Relaxed surfaces of CaAuSb (F-43m)

Miller indices refer to the conventional cell with roughly a = 6.8 Å. A slab's termination, or an adsorbate's site, needn't be the most stable one. Unless it was free, the lattice is the bulk crystal's, which may come from another functional.

A (110) slab (4 Au, 4 Ca and 4 Sb atoms), relaxed in RPBE:
12
Lattice="4.8819 0 0 0 6.9041 0 0 0 22.3429" pbc="T T F"
Au 2.441 2.447 7.051
Sb 0 3.579 7.201
Ca 0 0.268 7.851
Au 0 4.833 9.81
Ca 2.441 3.031 9.952
Sb 2.441 6.537 10.012
Sb 0 3.085 12.331
Ca 0 6.483 12.391
Au 2.441 1.381 12.533
Ca 2.441 3.721 14.492
Sb 2.441 0.127 15.142
Au 0 5.899 15.292

A (110) slab (8 Au, 8 Ca and 8 Sb atoms), relaxed in RPBE with the first 12 atoms held:
24
Lattice="4.8819 6.9041 0 -4.8819 6.9041 0 0 0 22.3429" pbc="T T F"
Au -2.441 9.351 5.801
Au 2.441 9.351 5.801
Sb 0 3.579 5.951
Sb 0 10.483 5.951
Ca 0 0.268 6.601
Ca 0 7.173 6.601
Au 0 4.833 8.56
Au 0 11.737 8.56
Ca -2.441 9.935 8.702
Ca 2.441 9.935 8.702
Sb -2.441 6.537 8.762
Sb 2.441 6.537 8.762
Sb -0.002 3.055 11.027
Ca -0.004 13.545 11.014
Ca -0.004 6.398 11.19
Sb -0.001 10.023 11.239
Au -2.345 8.281 11.301
Au 2.338 8.275 11.303
Ca -2.204 3.517 13.38
Ca 2.204 3.532 13.372
Au 0.002 12.005 13.43
Sb -2.616 6.833 13.837
Sb 2.624 6.84 13.841
Au 0.006 6 14.072
